Relaxed structures from a DFT study of an O vacancy near the interface of amorphous HfO2 on monolayer WSe2

They can include metastable forms and reference structures, such as a clean host or a free molecule. Learned potentials proposed many of the starting structures, and made any amorphous part.

A periodic cell (H16Hf100O207Se64W32, charge +2), relaxed in HSE06+D3(BJ):
419
Lattice="13.1978 11.4296 0 -13.1978 11.4296 0 0 0 20.1295" pbc="T T T"
Se -4.593 6.424 1.548
Se 6.932 14.969 1.547
Se -2.91 3.538 1.567
Se 0.35 3.542 1.615
Se 3.603 3.523 1.644
Se -1.282 6.4 1.587
Se 1.977 6.409 1.634
Se 5.224 6.4 1.6
Se -9.605 9.303 1.632
Se -6.246 9.284 1.586
Se -2.932 9.272 1.586
Se 0.349 9.258 1.612
Se 3.599 9.298 1.639
Se 6.95 9.298 1.591
Se 10.263 9.283 1.583
Se -11.226 12.116 1.647
Se -7.937 12.143 1.629
Se -4.591 12.116 1.563
Se -1.287 12.111 1.598
Se 1.976 12.102 1.632
Se 5.267 12.142 1.618
Se 8.616 12.121 1.56
Se 11.914 12.123 1.603
Se 3.609 14.944 1.618
Se -6.286 14.966 1.554
Se -2.941 14.959 1.563
Se 0.346 14.963 1.581
Se -1.303 17.847 1.556
Se 1.974 17.845 1.602
Se 5.237 17.831 1.577
Se -4.63 17.854 1.552
Se 0.346 20.705 1.608
W -2.949 5.45 3.209
W -6.256 5.457 3.178
W -7.925 8.33 3.21
W -4.597 8.322 3.214
W -1.307 8.3 3.247
W 5.279 8.336 3.223
W 8.6 8.329 3.212
W -6.241 11.188 3.228
W -2.952 11.176 3.239
W 6.962 11.198 3.228
W 10.249 11.178 3.24
W -4.611 14.03 3.197
W -1.307 14.021 3.235
W 8.61 14.032 3.194
W 5.293 14.051 3.246
W -6.27 16.877 3.195
W -2.958 16.886 3.19
W 0.316 16.877 3.225
W 3.608 16.865 3.237
W -1.31 19.736 3.238
W -1.306 2.592 3.26
W 1.971 2.583 3.3
W 0.327 5.449 3.269
W 3.608 5.438 3.272
W 1.985 8.313 3.285
W -12.866 11.159 3.288
W -9.571 11.174 3.296
W 0.334 11.157 3.281
W 3.633 11.179 3.291
W 1.969 14.011 3.271
W -7.908 14.05 3.265
W 1.978 19.743 3.269
Se -4.613 6.401 4.837
Se 5.297 6.419 4.847
Se 6.987 15.006 4.834
Se -4.611 17.833 4.831
Se 5.292 17.838 4.819
Se 3.627 3.542 4.933
Se -2.974 3.561 4.878
Se 0.314 3.554 4.933
Se -1.335 6.399 4.905
Se 1.966 6.401 4.926
Se -9.549 9.246 4.918
Se 0.323 9.248 4.927
Se -6.257 9.266 4.862
Se -2.963 9.265 4.891
Se 3.656 9.261 4.926
Se 6.95 9.279 4.867
Se 10.237 9.264 4.889
Se -7.871 12.141 4.916
Se -4.599 12.144 4.88
Se -1.322 12.131 4.91
Se 1.978 12.116 4.939
Se 11.874 12.123 4.923
Se 5.331 12.156 4.909
Se 8.604 12.151 4.879
Se -6.219 15 4.86
Se -2.974 14.994 4.855
Se 0.313 14.99 4.899
Se 3.622 14.974 4.903
Se -1.335 17.823 4.878
Se 1.954 17.817 4.884
Se 0.322 20.672 4.925
Se -11.221 12.106 4.956
H -7.319 6.687 7.037
H 5.955 6.451 7.06
H 2.888 17.124 7.111
O 5.497 14.874 7.241
H 2.892 5.615 7.254
H -4.702 7.122 7.304
O -7.724 14.84 7.35
H -4.763 18.399 7.382
H 0.398 11.737 7.505
H -12.799 11.752 7.561
O 3.585 17.518 7.646
O 0.184 10.804 7.656
O 0.967 13.475 7.713
O 0.139 22.268 7.739
O 1.012 2.098 7.787
O -2.171 2.47 7.827
O 3.599 6.017 7.766
O -2.251 13.96 7.786
O 6.251 6.162 7.933
O -7.017 6.336 7.882
O 8.37 7.669 8.04
O -4.777 7.786 7.998
Hf 6.008 13.17 8.081
O -10.325 9.371 8.161
O 2.83 9.379 8.196
O 4.062 12.399 8.228
Hf -7.203 13.131 8.152
O -9.145 12.373 8.303
O 8.008 12.773 8.446
O -0.103 16.434 8.427
O -0.069 5.02 8.507
O -5.195 12.772 8.495
Hf -0.495 14.549 8.541
O 1.072 19.08 8.508
Hf -0.472 3.149 8.626
O 1.107 7.601 8.592
Hf 5.037 16.15 8.686
Hf 5.064 4.653 8.84
O -1.226 8.602 8.9
O -1.259 19.999 8.877
O -2.518 6.378 9.007
Hf 0.744 9.606 9.047
O -7.144 11.131 9.009
O 6.061 11.203 8.96
Hf 2.421 13.308 9.031
Hf 3.024 18.944 9.049
Hf 3.095 7.527 9.106
Hf -10.757 13.314 9.107
O 3.214 15.212 9.067
O -2.506 17.751 9.07
Hf 0.647 21.035 9.121
O 5.108 8.654 9.171
O 3.228 3.814 9.281
Hf -3.169 8.244 9.323
O -8.165 8.506 9.344
Hf -9.112 10.459 9.299
Hf 4.118 10.516 9.253
Hf 9.932 13.435 9.328
Hf -3.252 13.453 9.333
Hf -3.19 19.609 9.313
Hf -0.477 6.682 9.521
Hf -6.335 7.502 9.489
Hf 6.735 7.462 9.492
Hf -0.422 18.071 9.515
O 8.776 15.154 9.6
O -3.306 11.238 9.695
O 9.881 11.215 9.706
O 5.848 14.358 9.68
O -4.395 15.139 9.716
O -11.06 11.393 9.812
O 2.152 11.384 9.78
O -7.34 14.245 9.793
O -5.039 9.212 9.909
O 8.123 9.157 9.875
Hf -5.366 11.239 9.936
Hf 7.833 11.203 9.884
O 4.537 6.405 10.117
O -1.308 12.732 10.095
O 0.895 14.365 10.145
O 6.496 16.95 10.176
O 4.062 17.435 10.196
O -1.461 1.315 10.312
O 0.837 2.857 10.258
O -1.893 3.613 10.313
O -1.866 15.019 10.306
O -6.608 16.724 10.341
Hf -3.271 5.161 10.581
O 2.329 8.986 10.639
O 1.63 17.63 10.564
O 2.306 20.444 10.571
O 1.995 6.165 10.658
O -4.358 7.034 10.721
Hf -3.235 16.576 10.657
O -4.332 18.424 10.79
O -0.071 10.475 10.854
Hf 2.438 15.775 10.926
O -0.106 21.998 10.914
Hf 7.313 14.737 11.022
Hf 2.347 4.217 11.13
O 8.355 12.863 11.092
O 3.234 13.568 11.065
Hf -5.887 14.788 11.146
O -0.027 19.459 11.121
O 0.02 7.875 11.181
O -2.641 8.985 11.227
Hf -1.929 11.083 11.189
O -4.824 12.856 11.177
O -10.02 13.51 11.178
O -2.665 20.398 11.188
O 4.319 10.744 11.333
Hf 11.183 11.067 11.315
O -1.622 6.037 11.368
O -8.911 10.748 11.382
O -1.538 17.445 11.41
O -6.771 7.849 11.593
O 6.445 7.86 11.577
O -6.118 10.506 11.746
O 7.075 10.484 11.699
Hf -0.482 14.035 11.687
Hf -0.596 2.565 11.818
Hf 1.759 10.861 11.807
Hf -11.464 10.979 11.837
Hf 5.246 17.501 11.876
Hf 5.344 6.081 11.976
Hf 8.476 8.712 12.048
O -4.357 4.343 12.102
Hf 1.816 7.64 12.143
Hf -4.706 8.763 12.102
Hf 1.784 19.13 12.063
O -4.313 15.786 12.227
O 3.886 4.695 12.317
O 6.278 13.335 12.311
O 0.928 15.574 12.322
O 0.829 4.15 12.426
Hf 4.377 12.7 12.391
O -6.886 13.373 12.44
O 3.782 16.114 12.363
O -1.898 12.637 12.524
Hf -8.783 12.683 12.467
O 6.341 15.87 12.517
O 3.861 19.22 12.452
O 0.777 1.205 12.648
Hf -1.432 7.59 12.649
O 3.902 7.798 12.561
Hf -7.877 9.365 12.619
Hf 5.339 9.369 12.647
O 0.787 12.584 12.558
Hf -1.413 19.062 12.598
O 9.376 10.673 12.81
O 11.294 12.551 12.821
O -6.81 15.879 12.759
O -3.839 10.614 12.954
Hf 7.608 11.953 13.121
O 1.438 20.862 13.149
O 1.414 9.391 13.163
Hf -5.535 11.961 13.18
O -1.453 15.109 13.213
O -1.521 3.643 13.298
O 2.961 11.549 13.316
O -10.243 11.597 13.39
O 0.486 18.385 13.446
O 0.488 6.91 13.538
O -3.405 8.038 13.531
O -3.32 19.496 13.469
O -7.592 11.273 13.643
O 5.593 11.288 13.63
O -1.158 20.94 13.617
O -6.001 8.918 13.734
O 7.218 8.917 13.706
O -1.164 9.369 13.756
O 8.582 13.659 13.786
O 3.653 13.883 13.949
Hf 7.859 15.635 13.924
O -4.482 13.717 13.957
O -9.491 13.924 13.991
Hf 0.016 16.392 13.966
Hf -0.086 4.962 14.113
O -5.202 6.195 14.142
O -1.791 6.156 14.142
O 5.41 6.385 14.122
Hf -2.506 13.651 14.127
Hf -5.203 15.733 14.092
O 5.262 17.73 14.059
O -1.714 17.65 14.218
O -5.088 17.752 14.2
Hf -2.67 2.328 14.302
Hf 4.485 4.325 14.412
Hf 1.845 12.9 14.381
Hf 4.292 15.767 14.382
Hf -11.331 12.986 14.453
O 2.943 5.559 14.601
O -8.341 8.987 14.633
Hf 10.334 10.063 14.567
O 2.745 17.021 14.577
O 4.933 9.008 14.693
O 0.541 14.399 14.713
O 0.565 3.036 14.82
Hf -2.859 9.859 14.754
O -2.45 11.859 15.006
Hf -6.569 7.525 15.08
Hf 0.437 9.283 15.129
O 7.631 11.431 15.14
O 6.242 15.271 15.063
Hf 0.43 20.844 15.053
O -3.592 4.218 15.171
Hf -3.458 6.439 15.209
Hf 6.766 7.607 15.217
O -5.583 11.513 15.179
O -6.804 15.361 15.245
Hf -3.356 18.128 15.22
Hf 3.52 18.723 15.241
Hf 3.658 7.283 15.254
O 1.197 11.226 15.417
O -12.042 11.286 15.447
O 10.155 11.985 15.394
O -3.597 15.962 15.523
Hf -7.622 10.767 15.607
Hf 5.636 10.765 15.592
O 2.269 8.647 15.751
O 9.599 8.688 15.816
O 2.237 20.172 15.773
O -2.994 8.244 16.02
O 0.18 16.52 15.977
O -1.754 2.52 16.149
O -0.093 5.088 16.113
O -1.746 13.972 16.051
O -1.384 21.589 16.063
O -1.205 10.039 16.228
O -8.02 7.116 16.421
O 2.198 13.536 16.422
O 2.211 2.093 16.48
O 4.264 3.895 16.527
O -5.276 6.907 16.468
O 5.299 7.098 16.493
O 4.201 15.407 16.506
O 0.006 19.349 16.505
O 0.028 7.762 16.602
O -5.148 18.162 16.624
O -6.588 9.436 16.685
O 6.708 9.415 16.699
O 6.037 12.609 16.683
O -9.241 11.107 16.848
O 4.004 11.122 16.819
O -7.183 12.56 16.788
Hf 0.226 14.554 16.781
Hf 0.174 3.164 16.902
O -3.635 10.635 16.886
O 8.1 14.287 16.916
Hf -1.754 11.89 16.986
Hf 8.239 12.239 16.986
O 3.025 6.576 17.072
Hf -5.015 12.153 17.077
O -5.124 14.236 17.081
Hf 6.15 14.806 17.055
O 2.911 18.021 17.071
O -3.103 5.807 17.164
Hf 11.332 11.915 17.226
Hf -7.034 14.829 17.218
O -2.455 18.324 17.229
Hf -3.123 3.708 17.324
Hf -3.146 14.952 17.284
Hf -11.308 11.613 17.412
Hf 1.932 11.56 17.366
O 9.476 10.663 17.512
Hf -0.598 17.567 17.472
O 0.004 1.136 17.644
O 0.05 12.587 17.563
Hf -2.77 20.373 17.679
Hf -0.746 6.157 17.822
Hf 1.74 7.984 17.791
Hf 1.738 19.52 17.81
Hf -2.645 8.969 17.882
O -3.212 12.998 17.891
O -1.368 15.688 17.919
O 9.949 13.109 18.042
Hf 3.134 14.577 18.037
O 6.416 16.566 18.014
Hf 3.158 3.141 18.082
O -1.313 4.126 18.147
O 1.365 9.926 18.21
O -6.83 16.567 18.241
Hf 4.69 17.873 18.216
Hf -5.101 6.387 18.327
Hf 4.675 6.508 18.299
O 1.331 15.273 18.25
O 1.305 21.409 18.293
O 1.359 3.757 18.353
Hf 5.022 11.987 18.449
Hf -8.215 11.946 18.506
Hf -5.243 17.873 18.518
O 7.202 11.573 18.616
O 5.14 14.05 18.649
O -4.439 8.39 18.685
Hf -6.287 9.386 18.658
Hf 7.028 9.529 18.679
O 11.723 10.255 18.666
O -5.913 11.417 18.683
H -0.51 21.543 18.737
O -1.798 7.526 18.794
O 8.841 8.334 18.801
O -1.725 10.633 18.759
O -10.166 12.587 18.801
O 3.034 12.605 18.754
O -8.06 14.01 18.757
O -3.963 16.23 18.816
O 0.551 18.322 18.841
O 0.837 6.598 18.854
O -4.262 4.551 18.975
O -6.817 7.44 18.954
O 6.359 7.584 19.009
O 3.583 8.106 18.985
O 3.584 19.489 18.951
H -0.833 10.49 19.098
O 3.578 16.377 19.149
O 3.542 4.98 19.153
H 2.621 5.297 19.229
H -9.125 8.886 19.206
H 4.089 8.936 19.188
O -8.069 10.094 19.231
O 5.202 10.128 19.19
H 2.682 16.699 19.331
H 8.421 15.399 19.542
H -3.52 16.069 19.661

A periodic cell (H16Hf100O207Se64W32, charge +1, net moment 1 μB), relaxed in HSE06+D3(BJ):
419
Lattice="13.1978 11.4296 0 -13.1978 11.4296 0 0 0 20.1295" pbc="T T T"
Se -4.548 6.423 1.546
Se 8.667 12.114 1.542
Se 6.982 14.968 1.534
Se -4.555 17.84 1.538
Se -2.867 3.53 1.554
Se 0.395 3.53 1.604
Se 3.655 3.507 1.634
Se -1.237 6.392 1.584
Se 2.023 6.398 1.615
Se 5.281 6.384 1.577
Se -9.552 9.3 1.635
Se -6.196 9.289 1.588
Se -2.882 9.273 1.582
Se 0.39 9.257 1.599
Se 3.641 9.289 1.611
Se 6.998 9.276 1.559
Se 10.315 9.265 1.574
Se -11.175 12.102 1.645
Se -7.883 12.138 1.633
Se -4.54 12.111 1.566
Se -1.244 12.112 1.594
Se 2.015 12.104 1.618
Se 5.315 12.137 1.592
Se 11.966 12.117 1.601
Se 3.652 14.946 1.607
Se -6.226 14.956 1.561
Se -2.875 14.956 1.561
Se 0.39 14.964 1.589
Se -1.24 17.825 1.574
Se 2.026 17.84 1.613
Se 5.293 17.835 1.572
Se 0.396 20.692 1.608
W -2.903 5.441 3.199
W -6.207 5.451 3.173
W -7.87 8.33 3.212
W -4.546 8.32 3.213
W -1.258 8.297 3.241
W 5.325 8.325 3.19
W 8.646 8.314 3.196
W -6.19 11.185 3.237
W -2.9 11.169 3.24
W 7.007 11.184 3.2
W 10.295 11.168 3.227
W -4.544 14.023 3.202
W -1.259 14.015 3.245
W 5.341 14.043 3.228
W 8.654 14.024 3.182
W -6.208 16.879 3.182
W -2.904 16.873 3.197
W 0.375 16.869 3.244
W 3.665 16.862 3.235
W -1.259 19.724 3.238
W -1.262 2.588 3.251
W 2.017 2.574 3.289
W 0.376 5.439 3.253
W 3.656 5.432 3.252
W 2.03 8.306 3.26
W -12.817 11.151 3.287
W -9.519 11.172 3.3
W 0.381 11.152 3.271
W 3.679 11.172 3.263
W -7.859 14.042 3.264
W 2.019 14.005 3.265
W 2.032 19.739 3.275
Se -4.563 6.393 4.83
Se 5.342 6.416 4.816
Se 6.989 9.267 4.841
Se -6.164 15.003 4.85
Se 7.029 14.992 4.827
Se -4.562 17.831 4.83
Se 5.345 17.834 4.817
Se 0.362 3.549 4.922
Se 3.67 3.542 4.918
Se -2.931 3.553 4.867
Se -1.284 6.39 4.893
Se 2.013 6.399 4.9
Se -9.495 9.245 4.923
Se 0.379 9.241 4.917
Se -6.202 9.262 4.867
Se -2.909 9.257 4.89
Se 3.706 9.253 4.886
Se 10.278 9.256 4.876
Se -7.821 12.143 4.924
Se -4.543 12.139 4.885
Se -1.267 12.119 4.911
Se 2.033 12.103 4.927
Se 5.377 12.142 4.884
Se 8.643 12.136 4.859
Se 11.916 12.117 4.913
Se -2.919 14.986 4.87
Se 0.371 14.977 4.908
Se 3.677 14.964 4.891
Se -1.283 17.818 4.889
Se 2.018 17.814 4.892
Se 0.37 20.665 4.925
Se -11.174 12.104 4.953
H -7.372 6.649 7.043
H 5.848 6.672 7.005
H 2.896 17.187 7.077
H 2.763 5.442 7.296
H -4.726 7.027 7.291
O -7.689 14.851 7.314
O 5.48 14.866 7.282
H -4.647 18.425 7.369
H -12.804 11.741 7.549
O 3.533 5.933 7.599
H 0.346 11.668 7.562
O 0.093 10.751 7.723
O 3.528 17.482 7.74
O 0.153 22.247 7.717
O 0.974 2.029 7.797
O -2.213 2.515 7.805
O 0.958 13.505 7.761
O -7.059 6.312 7.892
O 6.075 6.359 7.889
O 3.232 9.305 7.88
O -2.219 13.956 7.864
O -4.792 7.702 7.975
O 8.457 7.663 8.056
Hf -7.217 13.139 8.14
Hf 6.003 13.158 8.096
O -10.342 9.367 8.211
O 4.077 12.4 8.242
O -9.145 12.37 8.306
O -0.067 4.975 8.411
O 8.01 12.75 8.442
O 1.116 7.66 8.482
O -5.205 12.802 8.517
O -0.06 16.458 8.549
Hf -0.49 3.099 8.617
Hf -0.476 14.58 8.63
O 1.052 19.097 8.576
Hf 4.979 4.71 8.719
Hf 5.024 16.131 8.742
Hf 3.109 7.584 8.844
O -1.267 8.552 8.829
O -2.507 6.301 8.979
O -7.134 11.121 8.955
O 6.063 11.152 8.96
Hf 2.427 13.285 9.039
O -1.252 20.031 8.971
Hf -10.775 13.287 9.116
Hf 3.004 18.947 9.128
Hf 0.681 21.072 9.137
O 3.202 3.754 9.179
Hf 0.549 9.578 9.189
Hf 4.125 10.451 9.212
O 3.248 15.151 9.239
O -2.488 17.761 9.161
Hf -3.172 8.161 9.282
Hf -9.096 10.464 9.312
Hf 9.93 13.42 9.315
O -8.163 8.515 9.358
O 5.123 8.523 9.396
Hf -3.23 13.474 9.403
Hf -3.159 19.629 9.4
Hf -0.405 6.612 9.475
Hf -6.352 7.481 9.472
Hf 6.85 7.47 9.5
O 2.126 11.299 9.617
O 8.808 15.151 9.61
Hf -0.423 18.107 9.62
O 9.895 11.194 9.704
O 5.861 14.319 9.717
O -4.414 15.197 9.724
O -5.037 9.183 9.84
O -3.298 11.297 9.787
O -11.081 11.362 9.813
O -7.388 14.277 9.774
O 8.159 9.156 9.915
Hf -5.35 11.211 9.88
Hf 7.839 11.198 9.894
O -6.807 16.943 10.143
O -1.386 1.331 10.171
O 0.882 2.926 10.246
O 3.934 6.068 10.205
O 0.89 14.346 10.234
O 6.496 16.92 10.178
O 4.075 17.461 10.221
O 2.402 8.94 10.339
O -1.38 12.791 10.263
O -1.84 3.638 10.352
O -1.875 15.076 10.354
Hf -3.224 5.148 10.584
O 1.641 17.688 10.628
O 2.28 20.441 10.637
O 1.424 6.118 10.676
O -4.35 7.003 10.713
Hf -3.226 16.591 10.746
O -0.055 10.675 10.897
O -4.368 18.403 10.853
O -0.103 22.007 10.948
Hf 2.347 4.364 11.008
O -0.026 8.147 11.02
Hf 7.347 14.727 11.04
Hf 2.357 15.851 10.986
O 8.405 12.854 11.067
O 3.071 13.19 11.112
Hf -5.905 14.73 11.053
O -2.671 8.992 11.151
O -4.907 12.844 11.173
O -9.999 13.445 11.151
O -1.561 6.129 11.306
O 4.259 10.725 11.336
Hf 11.21 11.139 11.289
O -0.061 19.441 11.253
O -2.687 20.395 11.294
O -8.911 10.743 11.383
Hf -1.975 11.109 11.374
O -1.572 17.464 11.504
O -6.756 7.825 11.576
O 6.401 7.822 11.628
O -6.125 10.475 11.679
O 7.078 10.484 11.702
Hf 1.826 11.25 11.698
Hf -0.515 2.663 11.817
Hf -0.537 14.094 11.802
Hf 5.146 6.103 11.868
Hf 1.765 7.768 11.919
Hf -11.45 11.005 11.866
Hf 5.262 17.488 11.893
O -4.313 4.338 12.111
Hf -4.682 8.723 12.051
Hf 8.44 8.752 12.133
Hf 1.747 19.191 12.182
O 6.344 13.33 12.312
O -4.238 15.496 12.292
O 3.778 4.648 12.398
O 3.81 7.803 12.426
Hf 4.453 12.692 12.436
O 0.894 15.669 12.382
O -6.776 16.006 12.432
O 3.798 16.067 12.352
O 0.939 4.148 12.466
Hf -8.793 12.736 12.506
O 6.369 15.869 12.527
O 3.865 19.217 12.466
Hf -1.418 7.678 12.569
Hf -7.881 9.334 12.6
Hf 5.255 9.368 12.582
O 11.25 12.712 12.617
O -6.847 13.455 12.561
O 0.758 1.218 12.704
O -1.989 12.733 12.688
O 0.765 12.71 12.682
Hf -1.489 19.096 12.721
O 1.512 9.616 12.928
O -3.814 10.645 12.856
O 9.36 10.626 12.941
Hf -5.58 11.882 13.091
Hf 7.673 11.924 13.164
O 1.428 20.923 13.189
O -1.408 15.161 13.325
O -1.34 3.694 13.378
O 0.513 7.168 13.434
O -1.24 9.65 13.427
O -10.223 11.623 13.41
O 2.99 11.659 13.366
O -3.354 8.039 13.456
O -7.591 11.261 13.586
O 5.596 11.282 13.598
O 0.446 18.505 13.627
O -3.477 19.511 13.614
O -5.956 8.927 13.696
O 7.087 8.945 13.747
O 8.613 13.646 13.78
O -1.207 20.876 13.791
Hf 7.899 15.628 13.941
Hf -5.451 15.711 13.935
O -9.547 13.922 14.027
O 3.775 13.938 13.959
O -1.637 6.217 14.097
O 5.118 6.28 14.081
Hf 0 16.492 14.111
O -5.292 17.65 14.138
O 5.338 17.752 14.06
Hf -2.607 2.373 14.225
Hf 0.145 5.073 14.193
O -5.131 6.199 14.173
Hf -2.703 13.919 14.204
O -1.812 17.628 14.213
Hf 1.955 13.082 14.447
Hf 4.37 15.819 14.414
Hf 4.16 4.388 14.48
Hf -11.356 12.956 14.509
O 2.515 5.603 14.596
O -8.302 8.999 14.619
O 4.688 9.016 14.61
O 2.804 17.069 14.577
Hf 0.494 9.688 14.687
Hf -2.87 10.045 14.72
Hf 10.303 9.941 14.836
O 0.691 14.595 14.823
O 0.7 3.158 14.932
O -7.062 15.248 15.03
O -3.559 4.187 15.093
Hf -3.325 6.475 15.125
Hf -6.426 7.559 15.127
Hf 6.493 7.568 15.1
O 7.632 11.43 15.147
O -5.559 11.478 15.084
O 10.525 11.973 15.126
O 6.299 15.299 15.093
O -3.683 15.619 15.101
O -3.012 12.14 15.151
Hf -3.519 17.929 15.208
Hf 0.417 20.746 15.167
Hf 3.31 7.333 15.251
Hf 3.632 18.739 15.272
O 1.353 11.346 15.375
O -11.986 11.241 15.488
Hf -7.601 10.767 15.566
Hf 5.562 10.771 15.563
O 1.736 8.538 15.737
O -1.114 10.43 15.774
O 2.278 20.112 15.785
O -2.872 8.354 15.883
O -1.728 14.055 16.048
O -1.714 2.566 16.121
O -0.046 16.609 16.112
O -2.952 19.68 16.062
O -1.213 21.569 16.204
O -0.109 5.211 16.261
O 7.837 7.004 16.439
O -7.864 7.13 16.429
O 5.006 7.151 16.391
O 2.288 2.072 16.52
O -5.057 7.017 16.508
O 2.293 13.556 16.468
O 4.252 15.411 16.509
O 4.16 4.048 16.569
O -6.526 9.442 16.612
O 6.525 9.384 16.63
O 6.019 12.531 16.707
O -7.164 12.585 16.664
O 0.072 19.275 16.689
O -9.183 11.088 16.84
O 3.955 11.093 16.82
O -3.471 10.591 16.932
O 9.54 10.582 16.941
Hf -4.901 12.192 16.931
O 8.104 14.237 16.903
O -5.114 14.261 16.857
Hf 0.219 14.669 16.87
Hf 0.181 3.22 16.969
O -2.915 5.69 16.958
Hf -1.791 12.01 16.991
Hf 8.208 12.156 17.027
Hf -7.058 14.782 17.031
O 2.766 6.647 17.064
Hf 11.413 11.953 17.064
Hf 6.197 14.854 17.1
O -3.317 17.198 17.129
O 3.108 18.019 17.084
Hf -3.159 3.638 17.245
O -0.601 7.971 17.305
Hf -3.141 15.137 17.305
Hf -11.274 11.576 17.446
Hf 1.932 11.61 17.398
O 0.069 12.636 17.517
O 0.057 1.158 17.62
Hf -2.434 8.893 17.804
Hf 1.868 19.447 17.838
Hf 1.453 7.986 17.896
O 9.925 12.998 17.924
O -3.229 13.07 17.927
O -6.814 16.572 17.939
Hf -0.628 17.639 17.85
Hf -2.693 20.376 17.94
O 6.519 16.554 18.022
Hf 3.163 3.113 18.122
Hf -0.986 6.027 18.063
Hf 3.201 14.604 18.071
O -1.325 15.613 18.089
O -1.37 3.989 18.238
Hf 4.588 6.469 18.198
Hf 4.905 17.878 18.245
O 1.337 9.972 18.276
O 1.4 15.265 18.319
Hf -5.15 17.779 18.275
O 1.464 21.354 18.332
O 1.366 3.722 18.442
Hf -4.681 6.612 18.396
Hf -8.141 11.96 18.445
O -5.865 11.486 18.529
Hf 5.017 11.954 18.455
Hf -6.206 9.442 18.593
Hf 6.858 9.364 18.613
O -1.433 10.542 18.566
O 7.256 11.402 18.611
O 8.711 8.354 18.703
O -4.335 8.684 18.664
H -0.478 10.414 18.723
O -8.006 14.034 18.655
O 5.193 14.02 18.666
O 11.473 10.598 18.786
O -10.095 12.564 18.824
O 3.064 12.606 18.779
O -1.853 18.865 18.773
O -4.154 4.599 18.91
O -2.553 7.109 18.875
O 6.3 7.431 18.908
O -6.57 7.465 18.948
O 0.92 18.087 18.904
O 0.668 6.57 19.016
O 3.441 8.03 18.96
O -4.306 15.931 18.967
O 3.757 19.483 18.972
O 3.681 16.421 19.138
H -0.835 21.895 19.133
O 3.532 4.981 19.162
H -9.009 8.901 19.236
H 3.904 8.861 19.205
O 5.108 10.098 19.195
H 2.79 16.798 19.241
H 2.613 5.27 19.305
O -7.967 10.161 19.255
H 8.407 15.532 19.43
H -4.802 15.358 19.559
